Relaxed structures: P-43m Cu3NbS4(100) on R-3c Ba3W2O9(11-23)

4 cells of Cu3NbS4(100) on 1 of Ba3W2O9(11-23), with [01-1] along [01-1-1]; the film is strained by +4.9% and −3.9% in the plane and +0.1% along its normal. The learned potential PET-MAD placed the film on the substrate, for up to three pairs of terminations. DFT then relaxed up to 6 Å on each side of the interface, with the rest of the substrate held and the rest of the film rigid, and the same atoms of each slab alone.

The interface (36 Ba, 48 Cu, 16 Nb, 108 O, 64 S and 24 W atoms), relaxed in r2SCAN+rVV10:
296
Lattice="7.4355 0 0 -0.5753 16.0933 0 0 0 57.6" pbc="T T F"
O 3.877 14.626 6.935
O 1.088 14.012 7.806
W 2.544 15.011 8.036
O 2.795 0.661 8.151
O 3.672 3.433 8.215
O 4.86 6.156 8.41
Ba 5.936 13.717 8.475
O -0.318 11.528 8.635
O 4.727 10.418 9.032
Ba 1.237 2.838 9.345
W 4.267 4.713 9.288
O 7.195 0.211 9.416
O 0.395 9.067 9.361
O 2.369 5.433 9.519
Ba 3.358 8.235 9.598
O 3.258 14.51 9.609
O 5.875 3.955 9.803
W 6.401 10.197 9.754
Ba 1.838 12.053 9.966
Ba 4.689 1.318 10.103
Ba 7 6.663 10.139
O 5.688 8.723 10.815
O 3.372 3.56 10.938
O 0.39 14.213 10.941
O 2.017 0.727 11.053
O 4.351 5.903 11.066
W -0.159 15.944 11.066
O 6.909 11.175 11.209
O 0.88 4.427 11.575
W 2.47 5.317 11.585
O 1.944 7.062 11.655
O 2.905 9.931 11.68
O 5.44 15.367 11.721
O 6.988 1.618 11.751
O 4.106 12.485 11.758
Ba 5.589 3.981 12.708
O 4.508 1.24 12.803
W 3.611 11.142 12.847
O 6.708 6.639 12.89
Ba 0.4 9.363 12.87
Ba 2.697 14.683 12.87
O 1.713 11.994 12.956
Ba 6.447 13.122 13.202
O 0.011 15.846 13.168
W 6.114 0.565 13.323
O 3.057 5.018 13.275
Ba 1.824 2.372 13.351
Ba 4.181 7.733 13.396
O 5.177 10.406 13.374
O 6.742 1.835 14.45
O 2.722 10.131 14.439
O 3.723 12.479 14.439
O 5.044 15.319 14.44
O 0.4 4.629 14.549
O 1.504 7.246 14.539
W -0.087 6.376 14.563
O 0.222 11.036 15.047
W 1.813 11.905 15.023
O 1.326 13.652 15.037
O 2.994 0.354 15.137
O 4.117 2.962 15.146
O 5.439 5.803 15.148
O 6.44 8.151 15.148
Ba 2.722 5.148 16.223
O 3.939 7.838 16.192
Ba 4.986 10.553 16.19
Ba -0.118 15.929 16.223
W 3.63 1.622 16.266
O 6.137 13.223 16.291
O 1.721 2.436 16.354
O 0.005 6.337 16.639
W 5.531 7.151 16.726
O 2.449 11.643 16.701
O 5.222 0.935 16.8
Ba 6.439 3.625 16.769
Ba 1.269 8.937 16.769
Ba 3.6 14.313 16.802
O 2.722 0.622 17.845
O 3.723 2.97 17.845
O 5.044 5.811 17.846
O 6.167 8.419 17.856
O 0.929 13.831 17.945
O -0.176 11.214 17.955
W 6.773 12.961 17.969
W 1.813 2.397 18.429
O 1.326 4.144 18.444
O 0.222 1.527 18.453
O 2.419 6.938 18.543
O 3.542 9.547 18.552
O 4.863 12.387 18.554
O 5.864 14.736 18.554
Ba 4.986 1.044 19.596
Ba -0.118 6.42 19.629
Ba 2.147 11.733 19.629
O 3.364 14.422 19.598
O 6.137 3.715 19.697
W 3.055 8.206 19.672
O 1.145 9.021 19.76
O 6.865 12.921 20.045
O 2.449 2.134 20.107
W 4.956 13.736 20.132
Ba 3.6 4.805 20.208
O 4.647 7.519 20.206
Ba 5.864 10.209 20.175
Ba 0.693 15.522 20.175
O 2.147 7.206 21.251
O 3.148 9.555 21.251
O 4.469 12.395 21.252
O 5.592 15.004 21.262
O 7.26 1.705 21.361
W 6.773 3.452 21.375
O 0.929 4.322 21.352
W 1.238 8.981 21.835
O 0.751 10.728 21.849
O 7.082 8.111 21.859
O 1.844 13.523 21.949
O 3.542 0.038 21.958
O 4.863 2.879 21.96
O 5.864 5.227 21.96
O 3.399 4.97 23.036
Ba 4.411 7.636 23.039
Ba 2.156 2.211 23.118
Ba 6.763 12.981 23.074
W 2.465 14.792 23.065
O 5.561 10.377 23.155
O 0.579 15.614 23.176
O 6.867 3.381 23.447
Ba 5.904 0.638 23.49
Ba 0.684 6.02 23.524
O 1.869 8.707 23.514
W 4.959 4.219 23.555
O 4.065 14.092 23.59
Ba 3.006 11.383 23.688
O 4.459 2.869 24.638
O 1.561 13.753 24.633
O 5.65 5.422 24.73
O 2.579 16.085 24.665
O 6.634 8.294 24.772
W 6.133 10.038 24.844
O 0.299 10.915 24.867
O 1.712 4.174 25.186
O 0.77 1.186 25.337
O 4.245 9.517 25.33
O 6.53 14.719 25.274
W 0.72 15.532 25.303
O 5.276 11.818 25.56
O 3.01 6.667 25.677
Ba 6.733 3.233 26.339
Ba 1.617 8.78 26.321
Ba 3.844 14.079 26.262
W 2.201 5.223 26.558
O 2.786 11.464 26.636
O 5.256 0.867 26.936
O 0.726 6.353 26.861
O 6.244 9.909 26.916
O 1.352 15.173 26.946
Ba 5.339 7.104 27.064
W 4.39 10.691 27.14
Ba 0.042 12.499 27.225
O 3.794 4.692 27.285
Ba 2.823 1.89 27.782
O 1.286 4.003 27.806
O 3.785 9.211 27.921
O 5.789 14.562 27.992
O 0.327 1.179 28.19
W 6.27 0.236 28.286
O 4.949 11.915 28.345
Cu 0.517 4.457 29.44
O 5.33 0.597 29.726
Cu 5.048 13.251 29.788
S -0.044 6.358 30.501
S 3.633 6.595 30.464
S -0.233 10.565 30.588
S -0.339 14.444 30.631
S 3.255 14.411 30.571
S 3.677 2.66 30.743
S 3.413 10.555 30.707
S 0.03 2.624 30.755
Nb 3.891 0.466 31.608
Nb 3.533 8.529 31.752
Nb -0.296 12.485 31.845
Cu 1.846 6.433 31.905
Cu 5.437 6.508 31.879
Nb -0.064 4.546 31.982
Cu 1.572 10.475 32.048
Cu 5.317 10.534 31.963
Cu 5.166 14.473 32.008
Cu 1.913 2.519 32.116
Cu 5.506 2.593 32.109
Cu 1.567 14.472 32.078
S 2.042 0.411 33.116
S 5.684 0.465 33.088
S 5.404 8.505 33.139
S 1.691 8.414 33.172
S 5.273 12.487 33.24
S 1.828 4.555 33.313
S 5.469 4.582 33.298
S 1.549 12.491 33.269
Cu 3.865 0.444 34.481
Cu 3.557 8.481 34.533
Cu -0.068 4.502 34.631
Cu -0.314 12.525 34.58
S 3.778 2.349 35.961
S 0.034 2.59 35.959
S -0.083 6.372 35.961
S 3.608 6.613 35.959
S 3.491 10.396 35.961
S -0.254 10.636 35.959
S -0.371 14.419 35.961
S 3.32 14.66 35.959
Nb 3.837 0.455 37.287
Cu 1.908 2.466 37.34
Nb -0.025 4.479 37.287
Cu 5.482 6.489 37.34
Nb 3.549 8.502 37.287
Cu 1.62 10.512 37.34
Nb -0.312 12.525 37.287
Cu 5.194 14.535 37.34
Cu 5.624 2.466 37.358
Cu 1.762 6.489 37.358
Cu 5.336 10.513 37.358
Cu 1.474 14.536 37.358
S 1.961 0.443 38.631
S 5.713 0.467 38.631
S 1.851 4.49 38.631
S 5.535 4.466 38.631
S 1.673 8.489 38.631
S 5.425 8.514 38.631
S 1.564 12.537 38.631
S 5.247 12.512 38.631
Cu 3.837 0.459 40.018
Cu -0.024 4.482 40.018
Cu 3.55 8.505 40.018
Cu -0.312 12.529 40.018
S 3.778 2.349 41.414
S 0.034 2.59 41.412
S -0.083 6.372 41.414
S 3.608 6.613 41.412
S 3.491 10.396 41.414
S -0.254 10.636 41.412
S -0.371 14.419 41.414
S 3.32 14.66 41.412
Nb 3.837 0.455 42.74
Nb -0.025 4.479 42.74
Nb 3.549 8.502 42.74
Nb -0.312 12.525 42.74
Cu 1.908 2.466 42.792
Cu 5.624 2.466 42.811
Cu 1.762 6.489 42.811
Cu 5.482 6.489 42.792
Cu 1.62 10.512 42.792
Cu 5.336 10.513 42.811
Cu 1.474 14.536 42.811
Cu 5.194 14.535 42.792
S 1.961 0.443 44.084
S 5.713 0.467 44.084
S 1.851 4.49 44.084
S 5.535 4.466 44.084
S 1.673 8.489 44.084
S 5.425 8.514 44.084
S 1.564 12.537 44.084
S 5.247 12.512 44.084
Cu 3.837 0.458 45.434
Cu 3.55 8.505 45.434
Cu -0.024 4.48 45.505
Cu -0.311 12.527 45.505
S 3.765 2.342 46.803
S 3.619 6.612 46.799
S 3.478 10.389 46.803
S 3.331 14.658 46.799
S 0.028 2.604 46.904
S -0.075 6.349 46.906
S -0.26 10.651 46.904
S -0.363 14.395 46.906
Nb 3.839 0.452 48.111
Nb 3.551 8.498 48.111
Cu 1.947 2.513 48.219
Cu 5.565 2.518 48.232
Cu 1.824 6.428 48.233
Cu 5.442 6.437 48.213
Cu 1.66 10.56 48.219
Cu 5.278 10.565 48.232
Cu 1.536 14.475 48.233
Cu 5.154 14.483 48.213
Nb -0.024 4.475 48.291
Nb -0.312 12.521 48.291
S 1.941 0.433 49.487
S 5.738 0.468 49.489
S 1.923 4.479 49.49
S 5.462 4.471 49.483
S 1.653 8.48 49.487
S 5.451 8.515 49.489
S 1.635 12.526 49.49
S 5.175 12.518 49.483
Cu 3.84 0.45 50.644
Cu 3.553 8.497 50.644

The strained slab of P-43m Cu3NbS4(100) alone (48 Cu, 16 Nb and 64 S atoms), relaxed in r2SCAN+rVV10:
128
Lattice="7.4355 0 0 -0.5753 16.0933 0 0 0 34.56" pbc="T T F"
Cu -0.032 4.458 6.655
S 3.77 2.385 7.826
S 0.037 2.553 7.814
S -0.084 6.362 7.816
S 3.622 6.529 7.826
S 3.488 10.489 7.834
S 3.326 14.519 7.832
S -0.247 10.562 7.854
S -0.374 14.444 7.853
Nb 3.837 0.428 9.021
Nb 3.554 8.486 9.021
Cu 3.416 12.505 8.993
Nb -0.31 12.503 9.053
Cu 1.95 2.486 9.207
Cu 5.573 2.493 9.218
Nb -0.022 4.457 9.19
Cu 1.819 6.42 9.218
Cu 5.442 6.429 9.208
Cu 1.589 10.454 9.212
Cu 5.373 10.46 9.242
Cu 1.442 14.546 9.239
Cu 5.226 14.553 9.212
S 1.985 0.45 10.431
S 5.696 0.475 10.421
S 1.695 8.437 10.422
S 5.406 8.464 10.432
S 1.867 4.462 10.509
S 5.526 4.451 10.511
S 1.547 12.521 10.494
S 5.271 12.486 10.498
Cu 3.843 0.448 11.8
Cu 3.548 8.465 11.801
Cu -0.021 4.457 11.864
Cu -0.306 12.504 11.855
S 3.782 2.323 13.225
S 0.037 2.564 13.223
S -0.08 6.346 13.225
S 3.611 6.587 13.223
S 3.494 10.37 13.225
S -0.251 10.611 13.223
S -0.367 14.393 13.225
S 3.323 14.634 13.223
Nb 3.84 0.429 14.551
Cu 1.911 2.44 14.604
Cu 5.627 2.44 14.622
Nb -0.021 4.453 14.551
Cu 1.765 6.463 14.622
Cu 5.485 6.463 14.604
Nb 3.552 8.476 14.551
Cu 1.623 10.486 14.604
Cu 5.339 10.487 14.622
Nb -0.309 12.499 14.551
Cu 1.478 14.51 14.622
Cu 5.197 14.509 14.604
S 1.964 0.417 15.895
S 5.716 0.441 15.895
S 5.538 4.44 15.895
S 1.855 4.464 15.895
S 1.676 8.463 15.895
S 5.428 8.488 15.895
S 1.567 12.511 15.895
S 5.25 12.486 15.895
Cu 3.841 0.433 17.282
Cu -0.021 4.456 17.282
Cu 3.553 8.479 17.282
Cu -0.309 12.503 17.282
S 3.782 2.323 18.678
S 0.037 2.564 18.676
S -0.08 6.346 18.678
S 3.611 6.587 18.676
S 3.494 10.37 18.678
S -0.251 10.611 18.676
S -0.367 14.393 18.678
S 3.323 14.634 18.676
Nb 3.84 0.429 20.004
Nb -0.021 4.453 20.004
Nb 3.552 8.476 20.004
Nb -0.309 12.499 20.004
Cu 1.911 2.44 20.056
Cu 5.627 2.44 20.075
Cu 1.765 6.463 20.075
Cu 5.485 6.463 20.056
Cu 1.623 10.486 20.056
Cu 5.339 10.487 20.075
Cu 1.478 14.51 20.075
Cu 5.197 14.509 20.056
S 1.964 0.417 21.348
S 5.716 0.441 21.348
S 5.538 4.44 21.348
S 1.855 4.464 21.348
S 1.676 8.463 21.348
S 5.428 8.488 21.348
S 1.567 12.511 21.348
S 5.25 12.486 21.348
Cu 3.841 0.432 22.698
Cu 3.553 8.479 22.698
Cu -0.021 4.454 22.769
Cu -0.308 12.501 22.769
S 3.769 2.317 24.067
S 3.622 6.586 24.063
S 3.481 10.363 24.067
S 3.334 14.632 24.063
S 0.031 2.578 24.168
S -0.072 6.323 24.17
S -0.256 10.625 24.168
S -0.359 14.369 24.17
Nb 3.842 0.426 25.376
Nb 3.555 8.472 25.376
Cu 1.951 2.487 25.484
Cu 5.569 2.492 25.496
Cu 1.827 6.402 25.498
Cu 5.445 6.411 25.477
Cu 1.663 10.534 25.484
Cu 5.281 10.539 25.496
Cu 1.54 14.449 25.498
Cu 5.158 14.457 25.477
Nb -0.021 4.449 25.555
Nb -0.308 12.495 25.555
S 5.466 4.445 26.747
S 5.178 12.492 26.747
S 1.944 0.407 26.751
S 5.742 0.442 26.753
S 1.926 4.454 26.754
S 1.656 8.454 26.751
S 5.454 8.489 26.753
S 1.638 12.5 26.754
Cu 3.844 0.424 27.908
Cu 3.556 8.471 27.908
